Relaxed surfaces of AlTi4N3 (P63/mmc)

Miller indices refer to the conventional cell with roughly a = 3.0 Å, c = 23.4 Å. A slab's termination, or an adsorbate's site, needn't be the most stable one. Unless it was free, the lattice is the bulk crystal's, which may come from another functional.

A (10-10) slab (6 Al, 18 N and 24 Ti atoms), relaxed in r2SCAN:
48
Lattice="2.9799 0 0 0 23.405 0 0 0 26.743" pbc="T T F"
Al 0 17.554 7.658
Ti 1.49 15.335 8.487
Ti 1.49 19.772 8.487
N 0 14.15 9.113
N 0 20.958 9.113
Ti 1.49 13.035 10.105
Al 1.49 17.554 10.13
Ti 1.49 22.073 10.105
N 0 11.717 10.76
N 0 23.39 10.76
Ti 0 15.37 10.926
Ti 0 19.737 10.926
Ti 1.49 1.085 11.708
Ti 1.49 10.617 11.708
N 1.49 14.188 11.765
N 1.49 20.92 11.765
N 0 2.463 12.353
N 0 9.24 12.353
Ti 0 12.972 12.552
Ti 0 22.135 12.552
Al 0 17.554 12.695
Ti 1.49 3.512 13.228
Ti 1.49 8.191 13.228
N 1.49 0 13.371
N 1.49 11.702 13.371
Ti 1.49 15.214 13.515
Ti 1.49 19.893 13.515
Al 0 5.851 14.048
Ti 0 1.27 14.191
Ti 0 10.433 14.191
N 0 14.165 14.389
N 0 20.942 14.389
N 1.49 2.485 14.978
N 1.49 9.217 14.978
Ti 1.49 12.788 15.035
Ti 1.49 22.32 15.035
Ti 0 3.668 15.817
Ti 0 8.035 15.817
N 0 0.015 15.983
N 0 11.688 15.983
Ti 1.49 1.332 16.638
Al 1.49 5.851 16.613
Ti 1.49 10.37 16.638
N 0 2.447 17.63
N 0 9.255 17.63
Ti 1.49 3.633 18.256
Ti 1.49 8.07 18.256
Al 0 5.851 19.085

A (10-10) slab with H added as an adsorbate (12 Al, 1 H, 36 N and 48 Ti atoms), relaxed in r2SCAN with the first 80 atoms held:
97
Lattice="5.9597 0 0 0 23.405 0 0 0 26.743" pbc="T T F"
Al 0 17.554 6.408
Al 2.98 17.554 6.408
Ti 1.49 15.335 7.237
Ti 4.47 15.335 7.237
Ti 1.49 19.772 7.237
Ti 4.47 19.772 7.237
N 0 14.15 7.863
N 2.98 14.15 7.863
N 0 20.958 7.863
N 2.98 20.958 7.863
Ti 1.49 13.035 8.855
Ti 4.47 13.035 8.855
Al 1.49 17.554 8.88
Al 4.47 17.554 8.88
Ti 1.49 22.073 8.855
Ti 4.47 22.073 8.855
N 0 11.717 9.51
N 2.98 11.717 9.51
N 0 23.39 9.51
N 2.98 23.39 9.51
Ti 0 15.37 9.676
Ti 2.98 15.37 9.676
Ti 0 19.737 9.676
Ti 2.98 19.737 9.676
Ti 1.49 1.085 10.458
Ti 4.47 1.085 10.458
Ti 1.49 10.617 10.458
Ti 4.47 10.617 10.458
N 1.49 14.188 10.515
N 4.47 14.188 10.515
N 1.49 20.92 10.515
N 4.47 20.92 10.515
N 0 2.463 11.103
N 2.98 2.463 11.103
N 0 9.24 11.103
N 2.98 9.24 11.103
Ti 0 12.972 11.302
Ti 2.98 12.972 11.302
Ti 0 22.135 11.302
Ti 2.98 22.135 11.302
Al 0 17.554 11.445
Al 2.98 17.554 11.445
Ti 1.49 3.512 11.978
Ti 4.47 3.512 11.978
Ti 1.49 8.191 11.978
Ti 4.47 8.191 11.978
N 1.49 0 12.121
N 4.47 0 12.121
N 1.49 11.702 12.121
N 4.47 11.702 12.121
Ti 1.49 15.214 12.265
Ti 4.47 15.214 12.265
Ti 1.49 19.893 12.265
Ti 4.47 19.893 12.265
Al 0 5.851 12.798
Al 2.98 5.851 12.798
Ti 0 1.27 12.941
Ti 2.98 1.27 12.941
Ti 0 10.433 12.941
Ti 2.98 10.433 12.941
N 0 14.165 13.139
N 2.98 14.165 13.139
N 0 20.942 13.139
N 2.98 20.942 13.139
N 1.49 2.485 13.728
N 4.47 2.485 13.728
N 1.49 9.217 13.728
N 4.47 9.217 13.728
Ti 1.49 12.788 13.785
Ti 4.47 12.788 13.785
Ti 1.49 22.32 13.785
Ti 4.47 22.32 13.785
Ti 0 3.668 14.567
Ti 2.98 3.668 14.567
Ti 0 8.035 14.567
Ti 2.98 8.035 14.567
N 0 0.015 14.733
N 2.98 0.015 14.733
N 0 11.688 14.733
N 2.98 11.688 14.733
Al 1.495 5.846 15.335
Al 4.465 5.846 15.335
Ti 1.491 1.337 15.389
Ti 4.468 1.337 15.389
Ti 1.488 10.372 15.388
Ti 4.471 10.372 15.388
N 0 2.435 16.351
N 2.98 2.446 16.378
N 0 9.267 16.381
N 2.98 9.271 16.379
Ti 1.484 3.628 17.016
Ti 4.476 3.628 17.016
Ti 1.499 8.078 16.999
Ti 4.461 8.078 16.999
Al 0 5.954 17.725
Al 2.98 5.861 17.831
H 0 4.218 18.229

A (10-10) slab with H added as an adsorbate (12 Al, 1 H, 36 N and 48 Ti atoms), relaxed in r2SCAN with the first 80 atoms held:
97
Lattice="5.9597 0 0 0 23.405 0 0 0 26.743" pbc="T T F"
Al 0 17.554 6.408
Al 2.98 17.554 6.408
Ti 1.49 15.335 7.237
Ti 4.47 15.335 7.237
Ti 1.49 19.772 7.237
Ti 4.47 19.772 7.237
N 0 14.15 7.863
N 2.98 14.15 7.863
N 0 20.958 7.863
N 2.98 20.958 7.863
Ti 1.49 13.035 8.855
Ti 4.47 13.035 8.855
Al 1.49 17.554 8.88
Al 4.47 17.554 8.88
Ti 1.49 22.073 8.855
Ti 4.47 22.073 8.855
N 0 11.717 9.51
N 2.98 11.717 9.51
N 0 23.39 9.51
N 2.98 23.39 9.51
Ti 0 15.37 9.676
Ti 2.98 15.37 9.676
Ti 0 19.737 9.676
Ti 2.98 19.737 9.676
Ti 1.49 1.085 10.458
Ti 4.47 1.085 10.458
Ti 1.49 10.617 10.458
Ti 4.47 10.617 10.458
N 1.49 14.188 10.515
N 4.47 14.188 10.515
N 1.49 20.92 10.515
N 4.47 20.92 10.515
N 0 2.463 11.103
N 2.98 2.463 11.103
N 0 9.24 11.103
N 2.98 9.24 11.103
Ti 0 12.972 11.302
Ti 2.98 12.972 11.302
Ti 0 22.135 11.302
Ti 2.98 22.135 11.302
Al 0 17.554 11.445
Al 2.98 17.554 11.445
Ti 1.49 3.512 11.978
Ti 4.47 3.512 11.978
Ti 1.49 8.191 11.978
Ti 4.47 8.191 11.978
N 1.49 0 12.121
N 4.47 0 12.121
N 1.49 11.702 12.121
N 4.47 11.702 12.121
Ti 1.49 15.214 12.265
Ti 4.47 15.214 12.265
Ti 1.49 19.893 12.265
Ti 4.47 19.893 12.265
Al 0 5.851 12.798
Al 2.98 5.851 12.798
Ti 0 1.27 12.941
Ti 2.98 1.27 12.941
Ti 0 10.433 12.941
Ti 2.98 10.433 12.941
N 0 14.165 13.139
N 2.98 14.165 13.139
N 0 20.942 13.139
N 2.98 20.942 13.139
N 1.49 2.485 13.728
N 4.47 2.485 13.728
N 1.49 9.217 13.728
N 4.47 9.217 13.728
Ti 1.49 12.788 13.785
Ti 4.47 12.788 13.785
Ti 1.49 22.32 13.785
Ti 4.47 22.32 13.785
Ti 0 3.668 14.567
Ti 2.98 3.668 14.567
Ti 0 8.035 14.567
Ti 2.98 8.035 14.567
N 0 0.015 14.733
N 2.98 0.015 14.733
N 0 11.688 14.733
N 2.98 11.688 14.733
Al 4.47 5.85 15.33
Ti 1.49 1.338 15.391
Ti 4.47 1.333 15.39
Al 1.49 5.85 15.362
Ti 1.49 10.369 15.39
Ti 4.47 10.362 15.396
N 2.983 2.455 16.383
N 5.957 2.455 16.383
N 2.986 9.254 16.384
N 5.954 9.254 16.384
Ti 1.49 3.646 17.04
Ti 4.47 3.638 16.986
Ti 4.47 8.047 17.005
Ti 1.49 8.074 16.995
Al 0.04 5.859 17.815
Al 2.94 5.859 17.815
H 1.49 4.727 18.565

A (10-10) slab with N added as an adsorbate (12 Al, 37 N and 48 Ti atoms), relaxed in r2SCAN with the first 80 atoms held:
97
Lattice="5.9597 0 0 0 23.405 0 0 0 26.743" pbc="T T F"
Al 0 17.554 6.408
Al 2.98 17.554 6.408
Ti 1.49 15.335 7.237
Ti 4.47 15.335 7.237
Ti 1.49 19.772 7.237
Ti 4.47 19.772 7.237
N 0 14.15 7.863
N 2.98 14.15 7.863
N 0 20.958 7.863
N 2.98 20.958 7.863
Ti 1.49 13.035 8.855
Ti 4.47 13.035 8.855
Al 1.49 17.554 8.88
Al 4.47 17.554 8.88
Ti 1.49 22.073 8.855
Ti 4.47 22.073 8.855
N 0 11.717 9.51
N 2.98 11.717 9.51
N 0 23.39 9.51
N 2.98 23.39 9.51
Ti 0 15.37 9.676
Ti 2.98 15.37 9.676
Ti 0 19.737 9.676
Ti 2.98 19.737 9.676
Ti 1.49 1.085 10.458
Ti 4.47 1.085 10.458
Ti 1.49 10.617 10.458
Ti 4.47 10.617 10.458
N 1.49 14.188 10.515
N 4.47 14.188 10.515
N 1.49 20.92 10.515
N 4.47 20.92 10.515
N 0 2.463 11.103
N 2.98 2.463 11.103
N 0 9.24 11.103
N 2.98 9.24 11.103
Ti 0 12.972 11.302
Ti 2.98 12.972 11.302
Ti 0 22.135 11.302
Ti 2.98 22.135 11.302
Al 0 17.554 11.445
Al 2.98 17.554 11.445
Ti 1.49 3.512 11.978
Ti 4.47 3.512 11.978
Ti 1.49 8.191 11.978
Ti 4.47 8.191 11.978
N 1.49 0 12.121
N 4.47 0 12.121
N 1.49 11.702 12.121
N 4.47 11.702 12.121
Ti 1.49 15.214 12.265
Ti 4.47 15.214 12.265
Ti 1.49 19.893 12.265
Ti 4.47 19.893 12.265
Al 0 5.851 12.798
Al 2.98 5.851 12.798
Ti 0 1.27 12.941
Ti 2.98 1.27 12.941
Ti 0 10.433 12.941
Ti 2.98 10.433 12.941
N 0 14.165 13.139
N 2.98 14.165 13.139
N 0 20.942 13.139
N 2.98 20.942 13.139
N 1.49 2.485 13.728
N 4.47 2.485 13.728
N 1.49 9.217 13.728
N 4.47 9.217 13.728
Ti 1.49 12.788 13.785
Ti 4.47 12.788 13.785
Ti 1.49 22.32 13.785
Ti 4.47 22.32 13.785
Ti 0 3.668 14.567
Ti 2.98 3.668 14.567
Ti 0 8.035 14.567
Ti 2.98 8.035 14.567
N 0 0.015 14.733
N 2.98 0.015 14.733
N 0 11.688 14.733
N 2.98 11.688 14.733
Ti 1.504 1.338 15.385
Ti 4.456 1.338 15.385
Al 1.45 5.844 15.365
Al 4.51 5.844 15.365
Ti 1.491 10.376 15.386
Ti 4.468 10.376 15.386
N 0 2.456 16.257
N 2.98 2.43 16.4
N 0 9.262 16.363
N 2.98 9.277 16.39
Ti 1.488 8.091 17
Ti 4.472 8.091 17
Ti 1.403 3.638 17.131
Ti 4.557 3.638 17.131
Al 2.98 5.905 17.688
Al 0 5.999 17.982
N 0 4.178 18.33

A (10-12) slab (10 Al, 30 N and 40 Ti atoms), relaxed in r2SCAN:
80
Lattice="2.9799 0 0 0 23.9673 0 0 0 31.3766" pbc="T T F"
Ti 0 19.308 7.597
N 1.49 20.29 8.423
Al 0 16.611 8.654
Ti 1.49 14.302 9.085
N 0 13.006 9.474
Ti 0 21.138 9.671
Ti 1.49 18.678 9.881
Ti 1.49 11.716 10.221
N 0 10.308 10.647
N 1.49 22.233 10.636
N 0 19.634 11.005
Al 1.49 16.185 11.137
Ti 1.49 9.007 11.334
Ti 0 13.852 11.473
N 0 7.566 11.702
Ti 0 23.126 11.788
N 1.49 12.525 12.061
Ti 1.49 20.61 12.102
Ti 1.49 6.348 12.353
Ti 0 18.167 12.453
N 1.49 0.289 12.727
Al 0 3.949 12.745
Ti 0 11.192 12.655
N 1.49 9.773 13.172
N 0 21.687 13.163
N 1.49 19.086 13.543
Ti 0 1.236 13.748
Ti 0 8.35 13.746
Al 0 15.639 13.667
Ti 1.49 13.294 13.986
N 1.49 6.998 14.296
Ti 1.49 22.755 14.276
N 0 11.991 14.58
Ti 0 20.125 14.603
Ti 0 5.702 14.887
Ti 1.49 17.627 15.018
Al 1.49 3.3 15.132
Ti 1.49 10.604 15.135
N 0 23.8 15.299
N 0 9.205 15.688
N 1.49 21.189 15.688
N 0 18.577 16.078
Ti 1.49 7.806 16.241
Al 1.49 15.11 16.245
Ti 1.49 0.783 16.359
Ti 0 12.708 16.49
N 0 6.419 16.797
Ti 0 22.253 16.773
N 1.49 11.412 17.081
Ti 1.49 19.622 17.101
Ti 1.49 5.116 17.391
Ti 0 10.06 17.63
Ti 0 17.174 17.628
Al 0 2.771 17.71
N 1.49 23.291 17.834
N 1.49 8.637 18.205
N 0 20.691 18.214
Al 0 14.461 18.632
N 1.49 18.121 18.65
Ti 0 7.218 18.721
Ti 0 0.243 18.924
Ti 1.49 12.062 19.023
N 1.49 5.885 19.316
Ti 1.49 21.768 19.275
Ti 0 19.252 19.588
N 0 10.844 19.674
Ti 0 4.558 19.903
Ti 1.49 9.403 20.042
Al 1.49 2.225 20.24
N 0 22.743 20.372
N 0 8.102 20.73
N 1.49 20.144 20.74
Ti 1.49 6.694 21.156
Ti 1.49 23.699 21.495
Ti 0 21.24 21.706
N 0 5.404 21.903
Ti 1.49 4.108 22.291
Al 0 1.799 22.722
N 1.49 22.087 22.954
Ti 0 23.069 23.779

A (10-17) slab (12 Al, 36 N and 48 Ti atoms), relaxed in r2SCAN with the first 35 atoms held:
96
Lattice="2.9799 0 0 1.4899 29.5655 0 0 0 26.7929" pbc="T T F"
Al 2.98 19.152 11.266
Ti 2.98 21.975 11.271
N 1.49 26.412 11.436
Ti 1.49 1.283 11.6
Al 1.49 4.106 11.606
Ti 1.49 24.362 12.027
Ti 2.98 6.404 12.293
N 1.49 7.84 12.315
N 2.98 28.887 12.259
Ti 2.98 9.317 12.368
N 1.49 10.841 12.457
Ti 2.98 12.365 12.547
N 1.49 13.841 12.6
Ti 2.98 15.278 12.622
N 1.49 22.36 12.655
Ti 2.98 26.885 12.887
Al 1.49 17.575 13.308
Ti 1.49 20.398 13.314
N 2.98 24.835 13.479
Al 2.98 2.53 13.649
Ti 1.49 29.272 13.643
Ti 2.98 22.786 14.07
Ti 1.49 4.827 14.336
N 1.49 27.31 14.302
N 2.98 6.264 14.358
Ti 1.49 7.74 14.411
N 2.98 9.264 14.5
Ti 1.49 10.788 14.59
N 2.98 12.265 14.643
Ti 1.49 13.701 14.665
N 2.98 20.783 14.698
Ti 1.49 25.308 14.93
Al 2.98 15.998 15.351
Ti 2.98 18.822 15.357
N 1.49 23.258 15.522
N 1.49 29.363 7.494
Ti 1.49 4.296 7.615
Al 1.49 7.202 7.603
N 1.49 2.526 8.235
Ti 2.98 9.641 8.235
N 1.49 11.03 8.152
Ti 1.49 27.589 8.165
N 1.49 13.979 8.344
Ti 2.98 12.497 8.42
N 1.49 16.95 8.419
Ti 1.49 0.501 8.539
Ti 2.98 15.452 8.545
Ti 2.98 18.296 8.618
N 1.49 25.535 8.663
Al 1.49 20.612 9.245
Ti 1.49 23.662 9.249
N 2.98 27.991 9.41
Ti 2.98 2.86 9.566
Al 2.98 5.659 9.568
Ti 2.98 25.926 9.981
N 2.98 0.902 10.178
Ti 1.49 7.984 10.263
N 2.98 9.413 10.265
Ti 1.49 10.876 10.343
N 2.98 12.422 10.406
Ti 1.49 13.936 10.526
N 2.98 15.407 10.553
Ti 1.49 16.863 10.583
N 2.98 23.926 10.584
Ti 1.49 28.483 10.845
Al 1.49 0.954 15.681
Ti 2.98 27.699 15.71
Ti 1.49 21.239 16.173
Ti 2.98 3.243 16.374
N 1.49 4.699 16.404
Ti 2.98 6.169 16.432
N 2.98 25.725 16.375
N 1.49 7.683 16.552
Ti 2.98 9.23 16.614
N 1.49 10.693 16.694
Ti 2.98 12.121 16.695
N 1.49 19.209 16.772
Ti 2.98 23.695 16.966
Al 1.49 14.446 17.403
Ti 1.49 17.228 17.412
N 2.98 21.672 17.61
Ti 1.49 25.985 17.698
Al 1.49 29.05 17.72
Ti 2.98 19.557 18.136
Ti 1.49 1.805 18.333
N 1.49 24.099 18.322
Ti 1.49 4.651 18.412
N 2.98 3.154 18.536
Ti 1.49 7.609 18.538
N 2.98 6.126 18.614
Ti 1.49 10.467 18.724
N 2.98 17.627 18.732
N 2.98 9.077 18.806
Ti 1.49 22.218 18.847
Al 2.98 12.91 19.354
Ti 2.98 15.849 19.366
